Relaxed structures from a DFT study of these cases:
- HfCl4 adsorbed on a full inhibitor layer of 1,2,4-triazole (bound by triazole + OH* → C2H2N3* + H2O; 3.4 per nm²) on amorphous SiO2 with 4.1 OH per nm²
- the reaction [C2H2N3]* + HfCl4 → Cl* + [C2H2N3]HfCl3 at a full inhibitor layer of 1,2,4-triazole (bound by triazole + OH* → C2H2N3* + H2O; 3.4 per nm²) on amorphous SiO2 with 4.1 OH per nm²
- the reaction O-H* + HfCl4 → O-HfCl3* + HCl at a full inhibitor layer of 1,2,4-triazole (bound by triazole + OH* → C2H2N3* + H2O; 3.4 per nm²) on amorphous SiO2 with 4.1 OH per nm²
- HfCl4 adsorbed on a full inhibitor layer of 1,2,4-triazole (bound by triazole + OH* → C2H2N3* + H2O; 3.4 per nm²), less one molecule per cell, on amorphous SiO2 with 4.1 OH per nm²
- the reaction O-H* + HfCl4 → O-HfCl3* + HCl at a full inhibitor layer of 1,2,4-triazole (bound by triazole + OH* → C2H2N3* + H2O; 3.4 per nm²), less one molecule per cell, on amorphous SiO2 with 4.1 OH per nm²
- the reaction [C2H2N3]* + HfCl4 → Cl* + [C2H2N3]HfCl3 at a full inhibitor layer of 1,2,4-triazole (bound by triazole + OH* → C2H2N3* + H2O; 3.4 per nm²), less one molecule per cell, on amorphous SiO2 with 4.1 OH per nm²

They can include metastable forms and reference structures, such as a clean host or a free molecule. Learned potentials proposed many of the starting structures, and made any amorphous part.

A slab (C8ClH15N12O55Si29), relaxed in r2SCAN+rVV10 with the first 34 atoms held:
120
Lattice="12.0481 0 0 -0.1842 12.0409 0 0 0 27.5" pbc="T T F"
H 6.495 8.504 6
H 1.397 2.37 6.221
H 5.891 4.253 6.189
H 11.44 11.547 6.235
O 0.269 11.591 6.618
O 0.771 2.226 6.933
O 8.161 3.645 7.092
H 10.633 4.226 7.212
Si 6.606 3.958 7.436
Si 6.571 8.685 7.449
Si 0.771 0.764 7.654
O 7.192 10.182 7.743
H 2.94 4.14 7.884
Si 9.444 3.98 8.027
O 5.941 2.668 8.148
O 7.549 7.546 8.092
O 5.076 8.57 8.086
O 2.237 0.405 8.21
O 6.488 5.182 8.481
O 9.145 0.083 8.704
O 11.695 0.874 8.784
O 9.067 5.368 8.81
O 3.884 10.753 8.875
O 9.703 2.679 8.951
Si 7.654 6.183 8.968
Si 7.948 10.878 9
Si 3.326 0.06 9.347
Si 10.2 1.178 9.301
Si 4.285 9.267 9.312
O 8.806 9.659 9.647
O 2.968 8.441 9.835
O 6.863 11.426 10.101
O 5.329 9.28 10.562
O 2.308 11.819 10.685
Si 2.99 4.298 9.338
O 2.996 5.893 9.48
O 4.474 1.16 9.661
Si 5.354 2.518 9.659
O 4.358 3.736 9.987
O 1.772 3.625 10.178
O 7.314 6.477 10.512
Si 2.862 7.029 10.589
O 6.539 2.637 10.767
O 10.307 1.071 10.906
Si 9.241 9.477 11.194
O 1.423 6.82 11.318
O 10.747 9.986 11.377
O 11.72 3.215 11.614
O 4.151 7.034 11.584
Si 1.285 3.315 11.698
O 9.042 7.974 11.731
Si 7.126 11.465 11.713
O 9.034 3.136 11.813
Si 4.997 8.393 11.926
Si 10.437 2.301 11.969
Si 7.567 2.462 12.004
Si 7.7 7.085 11.95
Si 2.022 0.314 12.13
O 7.86 0.874 12.117
O 8.247 10.387 12.078
O 2.008 1.946 12.223
O 0.327 11.866 12.291
O 6.449 7.975 12.512
O 1.639 4.591 12.677
Si 11.452 10.623 12.684
Si 1.141 6.14 12.762
O 5.936 11.167 12.784
O 3.995 9.235 12.884
O 8.087 5.91 12.971
O 0.314 9.393 13.222
O 2.76 11.615 13.243
O 11.646 6.191 13.323
O 10.702 1.713 13.441
O 6.98 2.878 13.462
O 10.319 11.202 13.68
O 1.876 7.175 13.798
Si 3.35 10.277 13.945
Si 1.117 8.539 14.324
Si 10.099 0.557 14.417
Si 5.906 11.329 14.413
Si 8.515 5.629 14.493
O 9.098 4.146 14.678
O 6.17 0.822 14.813
O 8.696 1.243 14.838
Si 7.277 2.006 14.811
N 5.845 5.835 14.803
Si 11.255 6.608 14.86
O 2.27 9.507 14.888
O 9.663 6.684 15.003
O 4.527 10.719 14.952
H 9.976 3.986 15.121
O -0.033 7.965 15.337
N 7.091 10.367 15.29
N 7.071 5.943 15.426
N 8.416 10.681 15.428
H 3.936 5.967 15.637
N 11.551 4.08 15.848
C 5.003 6.001 15.798
N 10.988 0.455 15.924
N 11.933 5.396 15.935
N -0.006 11.9 15.919
H 5.877 8.808 16.133
C 6.852 9.264 16.052
C 8.873 9.757 16.243
H 9.911 9.731 16.545
Cl 6.938 2.959 16.554
C 0.405 3.452 16.581
H 0.389 2.386 16.723
C 0.996 5.45 16.713
C 6.855 6.152 16.749
N 7.945 8.863 16.661
H 1.496 6.377 16.945
N 5.571 6.208 17.02
N 1.344 4.256 17.134
C 10.629 0.68 17.21
C 0.287 11.829 17.204
H 9.685 1.131 17.478
H 7.657 6.282 17.457
H 1.221 11.41 17.547
N 11.567 0.279 18.042

A slab (C8Cl4H16HfN12O56Si29), relaxed in r2SCAN+rVV10 with the first 34 atoms held:
126
Lattice="12.0481 0 0 -0.1842 12.0409 0 0 0 27.5" pbc="T T F"
H 6.495 8.504 6
H 1.397 2.37 6.221
H 5.891 4.253 6.189
H 11.44 11.547 6.235
O 0.269 11.591 6.618
O 0.771 2.226 6.933
O 8.161 3.645 7.092
H 10.633 4.226 7.212
Si 6.606 3.958 7.436
Si 6.571 8.685 7.449
Si 0.771 0.764 7.654
O 7.192 10.182 7.743
H 2.94 4.14 7.884
Si 9.444 3.98 8.027
O 5.941 2.668 8.148
O 7.549 7.546 8.092
O 5.076 8.57 8.086
O 2.237 0.405 8.21
O 6.488 5.182 8.481
O 9.145 0.083 8.704
O 11.695 0.874 8.784
O 9.067 5.368 8.81
O 3.884 10.753 8.875
O 9.703 2.679 8.951
Si 7.654 6.183 8.968
Si 7.948 10.878 9
Si 3.326 0.06 9.347
Si 10.2 1.178 9.301
Si 4.285 9.267 9.312
O 8.806 9.659 9.647
O 2.968 8.441 9.835
O 6.863 11.426 10.101
O 5.329 9.28 10.562
O 2.308 11.819 10.685
Si 3.018 4.307 9.329
O 3.064 5.902 9.458
O 4.475 1.155 9.657
Si 5.356 2.508 9.653
O 4.372 3.729 9.996
O 1.787 3.651 10.157
O 7.329 6.445 10.53
Si 2.867 7.024 10.57
O 6.546 2.605 10.756
O 10.323 1.095 10.905
O 1.408 6.788 11.243
Si 9.195 9.458 11.21
O 10.68 10.012 11.423
O 11.722 3.276 11.551
O 4.123 7.05 11.606
Si 1.288 3.343 11.67
O 9.02 7.952 11.749
Si 7.113 11.471 11.714
O 9.034 3.161 11.767
Si 10.451 2.357 11.927
Si 4.987 8.402 11.932
Si 7.594 2.442 11.969
Si 7.692 7.04 11.988
Si 1.974 0.328 12.107
O 7.918 0.861 12.103
O 8.174 10.34 12.095
O 1.979 1.961 12.197
O 0.269 11.902 12.248
O 6.42 7.931 12.524
O 1.664 4.604 12.657
Si 1.141 6.15 12.708
Si 11.405 10.67 12.705
O 5.891 11.253 12.765
O 4.022 9.273 12.904
O 8.041 5.897 13.058
O 0.291 9.455 13.225
O 2.687 11.623 13.224
O 11.65 6.175 13.26
O 10.74 1.819 13.414
O 7.009 2.838 13.433
O 1.863 7.223 13.707
O 10.299 11.282 13.727
Si 3.311 10.312 13.936
Si 1.101 8.562 14.289
Si 10.228 0.68 14.439
Si 5.867 11.349 14.402
O 9.116 4.066 14.624
Si 8.503 5.575 14.59
Si 7.378 1.995 14.781
Si 11.297 6.568 14.81
O 6.283 0.805 14.862
O 8.788 1.242 14.921
O 2.258 9.508 14.872
O 4.446 10.85 14.935
O 9.727 6.592 15.01
H 9.915 3.903 15.161
N 6.93 10.22 15.218
O -0.041 7.953 15.281
N 8.25 10.426 15.528
H 4.885 3.423 15.637
O 7.299 5.781 15.621
H 5.571 8.595 15.603
C 6.565 9.004 15.692
N 0.083 5.403 15.841
N 0.16 12.025 15.85
N 11.165 0.607 15.899
N 11.87 4.051 15.869
H 7.33 6.645 16.1
N 6.902 2.943 16.168
C 8.587 9.322 16.155
N 7.58 8.413 16.279
C 5.664 3.415 16.384
C 0.856 3.557 16.52
C 1.253 5.628 16.46
H 9.583 9.167 16.541
H 1.692 6.6 16.602
H 0.969 2.511 16.752
N 1.774 4.496 16.895
C 0.516 11.991 17.121
C 10.878 0.887 17.198
N 7.641 3.08 17.312
Cl 4.14 6.559 17.321
H 1.457 11.566 17.436
H 9.962 1.377 17.497
N 5.555 3.854 17.621
N 11.85 0.491 17.987
C 6.797 3.632 18.151
Cl 3.08 2.282 18.627
Hf 3.53 4.621 18.651
H 7.049 3.883 19.167
Cl 1.675 5.524 19.799
Cl 4.922 4.844 20.522

A slab (C8Cl4H16HfN12O56Si29), relaxed in r2SCAN+rVV10 with the first 34 atoms held:
126
Lattice="12.0481 0 0 -0.1842 12.0409 0 0 0 27.5" pbc="T T F"
H 6.495 8.504 6
H 1.397 2.37 6.221
H 5.891 4.253 6.189
H 11.44 11.547 6.235
O 0.269 11.591 6.618
O 0.771 2.226 6.933
O 8.161 3.645 7.092
H 10.633 4.226 7.212
Si 6.606 3.958 7.436
Si 6.571 8.685 7.449
Si 0.771 0.764 7.654
O 7.192 10.182 7.743
H 2.94 4.14 7.884
Si 9.444 3.98 8.027
O 5.941 2.668 8.148
O 7.549 7.546 8.092
O 5.076 8.57 8.086
O 2.237 0.405 8.21
O 6.488 5.182 8.481
O 9.145 0.083 8.704
O 11.695 0.874 8.784
O 9.067 5.368 8.81
O 3.884 10.753 8.875
O 9.703 2.679 8.951
Si 7.654 6.183 8.968
Si 7.948 10.878 9
Si 3.326 0.06 9.347
Si 10.2 1.178 9.301
Si 4.285 9.267 9.312
O 8.806 9.659 9.647
O 2.968 8.441 9.835
O 6.863 11.426 10.101
O 5.329 9.28 10.562
O 2.308 11.819 10.685
Si 3.011 4.305 9.329
O 3.054 5.901 9.454
O 4.476 1.155 9.658
Si 5.355 2.511 9.655
O 4.365 3.729 9.996
O 1.779 3.647 10.155
O 7.327 6.45 10.528
Si 2.868 7.023 10.568
O 6.541 2.619 10.762
O 10.314 1.091 10.907
O 1.412 6.79 11.246
Si 9.204 9.461 11.208
O 10.691 10.008 11.417
O 11.719 3.265 11.56
O 4.131 7.042 11.596
Si 1.286 3.337 11.671
Si 7.111 11.467 11.715
O 9.03 3.155 11.78
O 9.021 7.956 11.75
Si 10.447 2.348 11.937
Si 4.985 8.4 11.93
Si 7.583 2.45 11.981
Si 7.691 7.045 11.986
Si 1.981 0.326 12.111
O 7.887 0.865 12.116
O 8.193 10.355 12.093
O 1.984 1.959 12.197
O 0.277 11.899 12.255
O 6.42 7.936 12.526
O 1.664 4.6 12.655
Si 1.146 6.146 12.709
Si 11.412 10.663 12.704
O 5.895 11.209 12.762
O 4.003 9.261 12.893
O 8.037 5.895 13.051
O 0.296 9.445 13.221
O 2.697 11.623 13.228
O 11.654 6.174 13.257
O 10.738 1.805 13.422
O 7.001 2.855 13.447
O 1.869 7.214 13.712
O 10.309 11.271 13.731
Si 3.311 10.303 13.935
Si 1.107 8.555 14.29
Si 10.212 0.666 14.443
Si 5.873 11.315 14.399
O 9.136 4.088 14.628
Si 8.515 5.591 14.581
O 6.267 0.78 14.836
Si 7.349 1.978 14.779
Si 11.294 6.575 14.803
O 8.767 1.233 14.903
O 2.255 9.508 14.874
O 4.455 10.813 14.937
O 9.724 6.629 14.987
H 9.946 3.92 15.15
N 6.945 10.208 15.23
O -0.034 7.951 15.283
H 5.276 4.161 15.514
N 8.269 10.419 15.513
O 7.317 5.806 15.617
H 5.588 8.596 15.678
C 6.585 9.004 15.74
N 0.049 5.398 15.846
N 0.327 0.028 15.896
N 11.122 0.598 15.921
N 11.816 4.05 15.9
H 7.361 6.657 16.119
N 6.866 2.89 16.187
C 8.615 9.33 16.162
C 5.751 3.63 16.322
N 7.608 8.426 16.326
C 1.211 5.619 16.477
H 9.616 9.182 16.537
C 0.785 3.556 16.578
H 1.66 6.588 16.603
H 0.877 2.513 16.838
N 1.709 4.49 16.945
Cl 4.189 6.439 17.058
C 10.781 0.83 17.217
C 0.459 12.017 17.177
N 7.209 2.373 17.419
H 9.828 1.259 17.498
H 1.408 11.626 17.513
N 5.364 3.64 17.582
N 11.745 0.458 18.027
C 6.291 2.855 18.216
Hf 3.499 4.699 18.628
Cl 2.863 2.435 18.986
H 6.27 2.667 19.277
Cl 1.786 5.921 19.701
Cl 5.027 5.023 20.374

A slab (C8H16N12O56Si29), relaxed in r2SCAN+rVV10 with the first 34 atoms held:
121
Lattice="12.0481 0 0 -0.1842 12.0409 0 0 0 27.5" pbc="T T F"
H 6.495 8.504 6
H 1.397 2.37 6.221
H 5.891 4.253 6.189
H 11.44 11.547 6.235
O 0.269 11.591 6.618
O 0.771 2.226 6.933
O 8.161 3.645 7.092
H 10.633 4.226 7.212
Si 6.606 3.958 7.436
Si 6.571 8.685 7.449
Si 0.771 0.764 7.654
O 7.192 10.182 7.743
H 2.94 4.14 7.884
Si 9.444 3.98 8.027
O 5.941 2.668 8.148
O 7.549 7.546 8.092
O 5.076 8.57 8.086
O 2.237 0.405 8.21
O 6.488 5.182 8.481
O 9.145 0.083 8.704
O 11.695 0.874 8.784
O 9.067 5.368 8.81
O 3.884 10.753 8.875
O 9.703 2.679 8.951
Si 7.654 6.183 8.968
Si 7.948 10.878 9
Si 3.326 0.06 9.347
Si 10.2 1.178 9.301
Si 4.285 9.267 9.312
O 8.806 9.659 9.647
O 2.968 8.441 9.835
O 6.863 11.426 10.101
O 5.329 9.28 10.562
O 2.308 11.819 10.685
Si 3.011 4.297 9.332
O 3.056 5.893 9.458
O 4.476 1.154 9.658
Si 5.359 2.508 9.659
O 4.367 3.726 9.995
O 1.782 3.633 10.16
O 7.318 6.452 10.523
Si 2.872 7.021 10.565
O 6.539 2.612 10.773
O 10.328 1.087 10.903
O 1.418 6.793 11.244
Si 9.198 9.455 11.207
O 10.696 9.976 11.416
O 11.715 3.264 11.576
O 4.132 7.046 11.597
Si 1.281 3.33 11.675
O 9.02 7.95 11.741
Si 7.116 11.476 11.716
O 9.032 3.149 11.781
Si 10.444 2.338 11.94
Si 4.994 8.397 11.928
Si 7.586 2.442 11.993
Si 7.693 7.041 11.979
Si 1.973 0.31 12.111
O 7.925 0.863 12.091
O 8.176 10.34 12.091
O 1.96 1.942 12.207
O 0.283 11.849 12.271
O 6.425 7.932 12.525
O 1.67 4.596 12.649
Si 1.158 6.144 12.704
Si 11.414 10.615 12.712
O 5.901 11.283 12.786
O 4.037 9.266 12.908
O 8.052 5.895 13.034
O 11.668 6.2 13.244
O 2.696 11.611 13.229
O 0.276 9.395 13.261
O 10.739 1.758 13.413
O 6.997 2.821 13.461
O 1.9 7.198 13.711
O 10.287 11.216 13.713
Si 3.322 10.301 13.938
Si 1.121 8.517 14.314
Si 10.194 0.611 14.415
Si 5.862 11.392 14.421
O 9.129 4.038 14.543
Si 8.532 5.543 14.553
Si 7.375 1.998 14.825
Si 11.328 6.516 14.817
O 6.229 0.845 14.921
O 8.749 1.163 14.857
O 2.275 9.486 14.876
O 4.452 10.842 14.944
H 10.011 3.872 14.955
O 9.754 6.561 15
N 6.945 10.255 15.221
O 0.024 7.871 15.337
N 11.772 3.94 15.463
H 5.589 8.621 15.532
N 8.263 10.445 15.54
O 7.323 5.759 15.582
N 0.066 5.243 15.744
C 6.582 9.024 15.653
H 0.837 2.183 15.776
N 11.116 0.516 15.89
C 0.776 3.255 15.869
N 0.076 11.867 15.87
H 7.375 6.622 16.054
C 8.6 9.322 16.132
N 7.591 8.411 16.229
N 7.136 2.886 16.3
H 5.038 3.346 16.341
C 1.311 5.229 16.293
N 1.777 4.006 16.392
H 9.597 9.153 16.508
H 1.821 6.127 16.601
C 5.995 3.389 16.84
C 0.48 11.961 17.124
C 10.9 0.966 17.15
N 8.164 3.105 17.185
H 10.029 1.556 17.407
H 1.407 11.516 17.45
N 11.882 0.608 17.95
N 6.224 3.921 18.017
C 7.559 3.721 18.179
H 8.101 4.032 19.059

A slab (C8H16N12O56Si29), relaxed in r2SCAN+rVV10 with the first 34 atoms held:
121
Lattice="12.0481 0 0 -0.1842 12.0409 0 0 0 27.5" pbc="T T F"
H 6.495 8.504 6
H 1.397 2.37 6.221
H 5.891 4.253 6.189
H 11.44 11.547 6.235
O 0.269 11.591 6.618
O 0.771 2.226 6.933
O 8.161 3.645 7.092
H 10.633 4.226 7.212
Si 6.606 3.958 7.436
Si 6.571 8.685 7.449
Si 0.771 0.764 7.654
O 7.192 10.182 7.743
H 2.94 4.14 7.884
Si 9.444 3.98 8.027
O 5.941 2.668 8.148
O 7.549 7.546 8.092
O 5.076 8.57 8.086
O 2.237 0.405 8.21
O 6.488 5.182 8.481
O 9.145 0.083 8.704
O 11.695 0.874 8.784
O 9.067 5.368 8.81
O 3.884 10.753 8.875
O 9.703 2.679 8.951
Si 7.654 6.183 8.968
Si 7.948 10.878 9
Si 3.326 0.06 9.347
Si 10.2 1.178 9.301
Si 4.285 9.267 9.312
O 8.806 9.659 9.647
O 2.968 8.441 9.835
O 6.863 11.426 10.101
O 5.329 9.28 10.562
O 2.308 11.819 10.685
Si 3.011 4.3 9.331
O 3.037 5.896 9.47
O 4.475 1.157 9.659
Si 5.36 2.512 9.66
O 4.372 3.734 9.992
O 1.786 3.625 10.152
O 7.307 6.458 10.518
Si 2.86 7.026 10.578
O 6.537 2.619 10.78
O 10.333 1.098 10.903
Si 9.195 9.449 11.207
O 1.414 6.797 11.278
O 10.695 9.963 11.41
O 11.721 3.284 11.563
O 4.125 7.05 11.604
Si 1.288 3.33 11.669
O 9.011 7.945 11.743
Si 7.12 11.477 11.716
O 9.037 3.156 11.787
Si 10.456 2.354 11.936
Si 4.989 8.402 11.929
Si 7.592 2.445 11.994
Si 7.679 7.04 11.976
Si 1.972 0.313 12.109
O 7.93 0.865 12.079
O 8.18 10.341 12.091
O 1.961 1.942 12.201
O 0.281 11.849 12.244
O 6.419 7.938 12.527
O 1.695 4.585 12.649
Si 1.171 6.127 12.736
Si 11.423 10.612 12.693
O 5.911 11.287 12.793
O 4.033 9.274 12.909
O 8.014 5.877 13.02
O 0.304 9.399 13.231
O 2.695 11.616 13.227
O 11.691 6.138 13.307
O 10.777 1.78 13.407
O 7.018 2.811 13.472
O 1.906 7.188 13.741
O 10.307 11.22 13.704
Si 3.321 10.311 13.938
Si 1.125 8.522 14.305
Si 10.239 0.627 14.398
Si 5.871 11.386 14.428
Si 8.511 5.574 14.542
O 9.166 4.094 14.551
O 8.777 1.137 14.829
Si 7.406 1.976 14.824
Si 11.283 6.548 14.839
O 6.25 0.837 14.938
O 9.701 6.651 14.94
O 2.272 9.496 14.878
O 4.453 10.849 14.943
H 9.871 3.938 15.232
N 6.944 10.244 15.233
O -0.001 7.91 15.313
H 5.583 8.607 15.502
O 7.31 5.772 15.586
N 8.249 10.441 15.604
C 6.569 9.014 15.659
N 0.402 0.05 15.768
N 11.162 0.517 15.872
N 11.938 5.371 15.966
N 11.405 4.118 16.13
H 7.356 6.628 16.073
C 8.564 9.322 16.215
N 7.229 2.851 16.315
N 7.555 8.409 16.278
H 5.142 3.318 16.462
H 9.545 9.158 16.634
C 0.973 5.468 16.78
H 1.569 6.364 16.848
C 6.121 3.356 16.915
C 0.152 3.566 17.028
C 0.543 11.859 17.025
N 8.302 3.061 17.147
C 10.803 0.503 17.178
H 1.519 11.489 17.298
H -0.009 2.569 17.402
H 9.832 0.838 17.511
N 1.165 4.359 17.454
N 11.796 0.079 17.932
N 6.411 3.882 18.081
C 7.751 3.678 18.172
H 8.338 3.99 19.022

A slab (C8Cl4H16HfN12O56Si29), relaxed in r2SCAN+rVV10 with the first 34 atoms held:
126
Lattice="12.0481 0 0 -0.1842 12.0409 0 0 0 27.5" pbc="T T F"
H 6.495 8.504 6
H 1.397 2.37 6.221
H 5.891 4.253 6.189
H 11.44 11.547 6.235
O 0.269 11.591 6.618
O 0.771 2.226 6.933
O 8.161 3.645 7.092
H 10.633 4.226 7.212
Si 6.606 3.958 7.436
Si 6.571 8.685 7.449
Si 0.771 0.764 7.654
O 7.192 10.182 7.743
H 2.94 4.14 7.884
Si 9.444 3.98 8.027
O 5.941 2.668 8.148
O 7.549 7.546 8.092
O 5.076 8.57 8.086
O 2.237 0.405 8.21
O 6.488 5.182 8.481
O 9.145 0.083 8.704
O 11.695 0.874 8.784
O 9.067 5.368 8.81
O 3.884 10.753 8.875
O 9.703 2.679 8.951
Si 7.654 6.183 8.968
Si 7.948 10.878 9
Si 3.326 0.06 9.347
Si 10.2 1.178 9.301
Si 4.285 9.267 9.312
O 8.806 9.659 9.647
O 2.968 8.441 9.835
O 6.863 11.426 10.101
O 5.329 9.28 10.562
O 2.308 11.819 10.685
Si 3.006 4.298 9.33
O 3.016 5.893 9.472
O 4.476 1.159 9.661
Si 5.357 2.516 9.663
O 4.37 3.739 9.991
O 1.783 3.605 10.138
O 7.302 6.451 10.521
Si 2.858 7.027 10.579
O 6.524 2.625 10.802
O 10.316 1.088 10.904
Si 9.201 9.432 11.204
O 1.42 6.808 11.296
O 10.708 9.927 11.408
O 11.71 3.271 11.541
O 4.134 7.052 11.586
Si 1.278 3.323 11.655
O 8.997 7.933 11.744
Si 7.133 11.466 11.711
O 9.033 3.155 11.802
Si 10.451 2.346 11.929
Si 4.981 8.402 11.927
Si 7.589 2.442 12.006
Si 7.657 7.039 11.984
Si 1.964 0.312 12.106
O 7.917 0.86 12.088
O 8.208 10.348 12.091
O 1.944 1.937 12.198
O 0.275 11.835 12.228
O 6.414 7.963 12.531
O 1.671 4.574 12.628
Si 1.185 6.121 12.749
Si 11.446 10.579 12.682
O 5.931 11.245 12.794
O 4.017 9.275 12.899
O 7.956 5.89 13.054
O 0.343 9.381 13.215
O 2.687 11.619 13.225
O 11.709 6.139 13.324
O 10.772 1.775 13.402
O 7.061 2.777 13.514
O 10.343 11.185 13.714
O 1.928 7.174 13.759
Si 3.303 10.307 13.929
Cl 4.554 4.875 14.03
Si 1.145 8.507 14.312
Si 10.291 0.599 14.39
Si 5.861 11.349 14.416
Si 8.475 5.671 14.586
O 9.087 4.171 14.688
O 8.808 1.043 14.837
Si 7.446 1.884 14.813
Si 11.274 6.578 14.841
O 6.268 0.787 14.947
O 9.697 6.745 14.857
O 2.275 9.497 14.887
O 4.438 10.848 14.933
H 4.582 5.673 15.076
H 9.877 4.04 15.292
O 0.011 7.925 15.32
N 6.901 10.217 15.301
N 8.223 10.351 15.649
N 0.514 0.197 15.708
O 7.344 5.997 15.658
N 11.235 0.527 15.849
H 5.376 8.809 15.856
C 6.394 9.149 15.935
N 11.877 5.395 15.993
H 5.617 3.968 16.185
N 11.315 4.157 16.159
N 7.332 2.722 16.359
C 8.435 9.354 16.467
C 6.494 3.679 16.743
N 7.325 8.581 16.679
C 0.861 5.497 16.87
H 1.475 6.381 16.95
H 9.388 9.154 16.931
C 0.696 11.979 16.948
Cl 4.613 6.566 16.969
C -0.005 3.615 17.117
C 10.901 0.409 17.158
H 1.708 11.695 17.192
N 8.358 2.619 17.278
H 9.906 0.625 17.517
H 11.843 2.628 17.501
N 0.993 4.401 17.581
Hf 7.022 6.524 17.581
N 11.943 0.054 17.878
N 6.933 4.253 17.863
Cl 9.362 6.489 18.117
C 8.075 3.547 18.15
H 8.689 3.75 19.012
Cl 6.432 7.343 19.728

A slab (C8Cl3H15HfN12O56Si29), relaxed in r2SCAN+rVV10 with the first 34 atoms held:
124
Lattice="12.0481 0 0 -0.1842 12.0409 0 0 0 27.5" pbc="T T F"
H 6.495 8.504 6
H 1.397 2.37 6.221
H 5.891 4.253 6.189
H 11.44 11.547 6.235
O 0.269 11.591 6.618
O 0.771 2.226 6.933
O 8.161 3.645 7.092
H 10.633 4.226 7.212
Si 6.606 3.958 7.436
Si 6.571 8.685 7.449
Si 0.771 0.764 7.654
O 7.192 10.182 7.743
H 2.94 4.14 7.884
Si 9.444 3.98 8.027
O 5.941 2.668 8.148
O 7.549 7.546 8.092
O 5.076 8.57 8.086
O 2.237 0.405 8.21
O 6.488 5.182 8.481
O 9.145 0.083 8.704
O 11.695 0.874 8.784
O 9.067 5.368 8.81
O 3.884 10.753 8.875
O 9.703 2.679 8.951
Si 7.654 6.183 8.968
Si 7.948 10.878 9
Si 3.326 0.06 9.347
Si 10.2 1.178 9.301
Si 4.285 9.267 9.312
O 8.806 9.659 9.647
O 2.968 8.441 9.835
O 6.863 11.426 10.101
O 5.329 9.28 10.562
O 2.308 11.819 10.685
Si 3.007 4.301 9.33
O 3.03 5.896 9.471
O 4.477 1.158 9.661
Si 5.357 2.515 9.661
O 4.369 3.736 9.992
O 1.783 3.617 10.145
O 7.301 6.456 10.519
Si 2.858 7.026 10.58
O 6.532 2.629 10.789
O 10.324 1.1 10.905
Si 9.2 9.438 11.206
O 1.418 6.794 11.289
O 10.704 9.937 11.413
O 11.72 3.286 11.564
O 4.128 7.049 11.6
Si 1.29 3.33 11.665
O 8.998 7.938 11.744
Si 7.13 11.472 11.71
O 9.037 3.159 11.804
Si 10.458 2.355 11.935
Si 4.98 8.405 11.93
Si 7.59 2.451 11.998
Si 7.661 7.041 11.981
Si 1.962 0.311 12.106
O 7.912 0.868 12.09
O 8.204 10.354 12.09
O 1.95 1.938 12.198
O 0.273 11.837 12.235
O 6.413 7.959 12.529
O 1.714 4.578 12.641
Si 11.437 10.586 12.694
Si 1.191 6.119 12.751
O 5.919 11.25 12.779
O 4.015 9.279 12.897
O 7.96 5.882 13.039
O 0.325 9.383 13.231
O 2.683 11.62 13.225
O 11.721 6.113 13.334
O 10.775 1.78 13.406
O 7.035 2.803 13.494
O 1.932 7.183 13.746
O 10.329 11.198 13.718
Si 3.3 10.308 13.93
Si 1.142 8.505 14.317
Si 10.277 0.612 14.397
Si 5.856 11.359 14.402
Si 8.473 5.669 14.579
O 9.081 4.164 14.682
O 8.793 1.076 14.829
Si 7.427 1.908 14.795
Si 11.275 6.561 14.849
O 9.699 6.739 14.845
O 6.256 0.802 14.915
O 2.271 9.5 14.886
O 4.436 10.857 14.926
H 9.858 4.033 15.302
O 0.019 7.906 15.323
N 6.901 10.231 15.279
O 7.321 5.995 15.619
N 0.476 0.177 15.745
H 5.387 8.773 15.737
N 8.203 10.39 15.693
N 11.201 0.532 15.866
C 6.391 9.14 15.868
N 11.859 5.382 16.012
H 5.572 4.044 16.078
N 11.284 4.15 16.186
N 7.258 2.754 16.325
C 8.398 9.379 16.501
N 7.298 8.579 16.644
C 6.412 3.718 16.671
Cl 4.566 6.565 16.849
C 0.834 5.486 16.901
H 1.458 6.363 16.975
H 9.33 9.189 17.009
C 0.633 11.954 16.992
C 10.844 0.425 17.17
C -0.052 3.615 17.16
N 8.227 2.623 17.301
H 1.636 11.651 17.252
H 9.848 0.659 17.512
Hf 6.91 6.534 17.533
H 11.782 2.635 17.554
N 0.948 4.397 17.625
N 6.791 4.267 17.824
N 11.868 0.051 17.906
Cl 9.263 6.433 18.096
C 7.904 3.543 18.168
H 8.469 3.729 19.066
Cl 6.363 7.396 19.674
